Relaxed point defects in ZrRhAl2 (Cmcm)

Each is one defect in a periodic cell, named by the atoms that it adds and removes. Nearby atoms may have rearranged, and its site needn't be the most stable one. Unless it was free, the lattice is the bulk crystal's, which may come from another functional.

One Zr vacancy (Al24Rh12Zr11), relaxed in r2SCAN:
47
Lattice="0 9.7095 0 6.2458 -4.8547 -6.6602 -6.2458 4.8547 -6.6602" pbc="T T T"
Al 0 3.404 -12.984
Rh 0 7.743 -11.655
Al 2.084 -1.405 -10.319
Al 0 3.404 -10.327
Al -2.084 8.304 -10.319
Al 1.982 1.321 -9.708
Al -1.982 11.03 -9.708
Al 0 6.211 -9.644
Zr 4.153 -0.736 -8.33
Rh 4.156 1.949 -8.339
Zr -2.093 4.119 -8.321
Zr 2.093 4.119 -8.321
Rh -2.09 6.804 -8.311
Rh 2.09 6.804 -8.311
Zr -4.153 8.974 -8.33
Zr 0 8.995 -8.272
Rh -4.156 11.659 -8.339
Rh 0 1.996 -8.24
Al 2.105 1.305 -7.002
Al 0 6.198 -6.981
Al -2.105 11.014 -7.002
Al -4.264 6.176 -6.943
Al 4.264 6.176 -6.943
Al 2.078 -1.384 -6.328
Al -4.162 3.45 -6.331
Al 4.162 3.45 -6.331
Al 0 3.542 -6.301
Al -2.078 8.325 -6.328
Rh 4.148 -1.986 -4.995
Zr 0 0.709 -4.995
Zr 4.184 0.681 -4.995
Rh -2.083 2.822 -4.995
Rh 2.083 2.822 -4.995
Zr -2.099 5.542 -4.995
Zr 2.099 5.542 -4.995
Rh -4.148 7.724 -4.995
Rh 0 7.715 -4.995
Zr -4.184 10.391 -4.995
Al 2.078 -1.384 -3.662
Al 0 3.542 -3.689
Al -2.078 8.325 -3.662
Al 2.105 1.305 -2.988
Al 0 6.198 -3.009
Al -2.105 11.014 -2.988
Rh 0 1.996 -1.75
Zr 0 8.995 -1.718
Al 0 6.211 -0.347

One Rh vacancy (Al24Rh11Zr12), relaxed in r2SCAN:
47
Lattice="0 9.7095 0 6.2458 -4.8547 -6.6602 -6.2458 4.8547 -6.6602" pbc="T T T"
Al 0 3.514 -12.974
Zr 0 0.617 -11.655
Al 2.037 -1.289 -10.33
Al 0 3.514 -10.336
Al -2.037 8.42 -10.33
Al 0 6.324 -9.752
Al 2.078 1.371 -9.652
Al -2.078 11.08 -9.652
Rh -2.048 6.861 -8.384
Rh 2.048 6.861 -8.384
Zr 4.158 -0.687 -8.336
Rh 4.198 2.006 -8.267
Rh 0 2.075 -8.312
Zr -2.088 4.168 -8.314
Zr 2.088 4.168 -8.314
Zr -4.158 9.022 -8.336
Zr 0 9.075 -8.279
Rh -4.198 11.716 -8.267
Al 2.081 1.359 -6.989
Al -4.168 6.225 -6.999
Al 0 6.231 -7.008
Al 4.168 6.225 -6.999
Al -2.081 11.069 -6.989
Al 2.087 -1.355 -6.336
Al 0 3.538 -6.305
Al -4.209 3.566 -6.321
Al 4.209 3.566 -6.321
Al -2.087 8.354 -6.336
Rh 4.169 -1.989 -4.995
Zr 0 0.726 -4.995
Zr 4.149 0.694 -4.995
Rh -2.121 2.869 -4.995
Rh 2.121 2.869 -4.995
Zr -2.089 5.568 -4.995
Zr 2.089 5.568 -4.995
Rh -4.169 7.72 -4.995
Rh 0 7.733 -4.995
Zr -4.149 10.404 -4.995
Al 2.087 -1.355 -3.654
Al 0 3.538 -3.685
Al -2.087 8.354 -3.654
Al 2.081 1.359 -3.001
Al 0 6.231 -2.983
Al -2.081 11.069 -3.001
Rh 0 2.075 -1.679
Zr 0 9.075 -1.712
Al 0 6.324 -0.238

One Al vacancy (Al23Rh12Zr12), relaxed in r2SCAN:
47
Lattice="0 9.7095 0 6.2458 -4.8547 -6.6602 -6.2458 4.8547 -6.6602" pbc="T T T"
Zr 0 0.731 -11.713
Rh 0 7.698 -11.667
Al 0 3.51 -10.386
Al 2.083 -1.319 -10.35
Al -2.083 8.391 -10.35
Al 2.056 1.392 -9.689
Al 0 6.197 -9.672
Al -2.056 11.101 -9.689
Rh -2.056 6.896 -8.352
Rh 2.056 6.896 -8.352
Zr 4.191 -0.764 -8.287
Rh 4.155 1.934 -8.346
Rh 0 2.028 -8.322
Zr -2.058 4.17 -8.325
Zr 2.058 4.17 -8.325
Zr -4.191 8.946 -8.287
Zr 0 9.023 -8.34
Rh -4.155 11.644 -8.346
Al 2.082 1.361 -7.001
Al -4.069 6.125 -6.998
Al 4.069 6.125 -6.998
Al 0 6.219 -6.989
Al -2.082 11.07 -7.001
Al -4.149 3.467 -6.357
Al 4.149 3.467 -6.357
Al 2.061 -1.346 -6.327
Al 0 3.516 -6.302
Al -2.061 8.363 -6.327
Rh 4.238 -1.99 -5.099
Zr 0 0.682 -5.05
Rh -4.238 7.72 -5.099
Zr 4.136 0.695 -4.971
Rh -2.064 2.841 -4.966
Rh 2.064 2.841 -4.966
Zr -2.076 5.553 -4.968
Zr 2.076 5.553 -4.968
Rh 0 7.701 -4.962
Zr -4.136 10.404 -4.971
Al 2.135 -1.37 -3.662
Al -2.135 8.34 -3.662
Al 0 3.44 -3.606
Al 2.058 1.355 -2.967
Al 0 6.191 -2.977
Al -2.058 11.065 -2.967
Zr 0 9.096 -1.675
Rh 0 2.096 -1.375
Al 0 6.295 -0.341
